Relaxed surfaces of Co4GaGe3 (R3)

Miller indices refer to the conventional cell with roughly a = 6.5 Å, c = 8.1 Å. A slab's termination, or an adsorbate's site, needn't be the most stable one. Unless it was free, the lattice is the bulk crystal's, which may come from another functional.

A (01-12) slab with O added as an adsorbate (Co24Ga6Ge18O, net moment 19.8 μB), relaxed in r2SCAN with the first 24 atoms held:
49
Lattice="4.611 6.4874 0 -4.611 6.4874 0 0 0 23.4053" pbc="T T F"
Ge -1.178 4.339 5.675
Ge -1.178 10.826 5.675
Ge -0.047 2.041 6.298
Ge -0.047 8.528 6.298
Co 1.134 4.118 6.4
Co 1.134 10.606 6.4
Co -2.335 8.193 7.108
Co 2.276 8.193 7.108
Co -0.138 6.355 7.232
Co 4.473 6.355 7.232
Ge -2.505 5.928 7.782
Ge 2.106 5.928 7.782
Co -1.143 3.996 8.045
Co -1.143 10.483 8.045
Ga 1.264 3.244 8.592
Ga 1.264 9.731 8.592
Ge -1.04 1.65 9.037
Ge -1.04 8.138 9.037
Ge -0.196 5.437 9.643
Co -3.462 7.36 9.611
Co 1.149 7.36 9.611
Ge -0.196 11.924 9.643
Co -2.404 4.863 10.37
Co 2.207 4.863 10.37
Co -0.14 3.236 10.565
Co -0.135 9.715 10.564
Co -1.159 7.247 11.255
Co 3.473 7.265 11.272
Ge -2.583 9.11 11.273
Ge 2.06 9.127 11.263
Ga -3.378 6.507 11.877
Ga 1.264 6.496 11.88
Ge -1.078 4.888 12.248
Ge -1.089 11.375 12.258
Co 1.102 4.13 12.833
Co 1.078 10.611 12.819
Ge -0.209 8.611 13.048
Ge -0.218 2.154 13.2
Co -2.444 8.226 13.697
Co 2.129 8.237 13.666
Co -0.13 6.368 13.807
Co 4.444 6.359 13.812
Co -1.306 4.009 14.396
Ge -2.488 6.03 14.529
Co -1.261 10.442 14.461
Ge 2.157 6.072 14.626
Ga 1.085 10.11 15.182
Ga 0.777 3.927 15.406
O -2.35 9.264 15.357

A (01-12) slab with O added as an adsorbate (Co24Ga6Ge18O, net moment 18.7 μB), relaxed in r2SCAN with the first 24 atoms held:
49
Lattice="4.611 6.4874 0 -4.611 6.4874 0 0 0 23.4053" pbc="T T F"
Ge -1.178 4.339 5.675
Ge -1.178 10.826 5.675
Ge -0.047 2.041 6.298
Ge -0.047 8.528 6.298
Co 1.134 4.118 6.4
Co 1.134 10.606 6.4
Co -2.335 8.193 7.108
Co 2.276 8.193 7.108
Co -0.138 6.355 7.232
Co 4.473 6.355 7.232
Ge -2.505 5.928 7.782
Ge 2.106 5.928 7.782
Co -1.143 3.996 8.045
Co -1.143 10.483 8.045
Ga 1.264 3.244 8.592
Ga 1.264 9.731 8.592
Ge -1.04 1.65 9.037
Ge -1.04 8.138 9.037
Ge -0.196 5.437 9.643
Co -3.462 7.36 9.611
Co 1.149 7.36 9.611
Ge -0.196 11.924 9.643
Co -2.404 4.863 10.37
Co 2.207 4.863 10.37
Co -0.136 3.238 10.553
Co -0.142 9.721 10.579
Co 3.464 7.25 11.246
Co -1.154 7.249 11.252
Ge -2.573 9.12 11.256
Ge 2.047 9.126 11.271
Ga -3.38 6.504 11.845
Ga 1.249 6.498 11.878
Ge -1.065 4.901 12.238
Ge -1.133 11.336 12.329
Co 1.103 4.113 12.825
Co 1.079 10.634 12.859
Ge -0.222 8.626 13.092
Ge -0.264 2.203 13.163
Co -2.5 8.227 13.63
Co 2.126 8.156 13.572
Co 4.441 6.439 13.739
Co -0.142 6.379 13.815
Co -1.26 4.078 14.367
Ge -2.541 5.982 14.495
Ge 2.175 6.1 14.606
Co -1.318 10.387 14.58
Ga 0.878 3.949 15.253
Ga 1.421 9.673 15.288
O -0.225 9.982 15.933
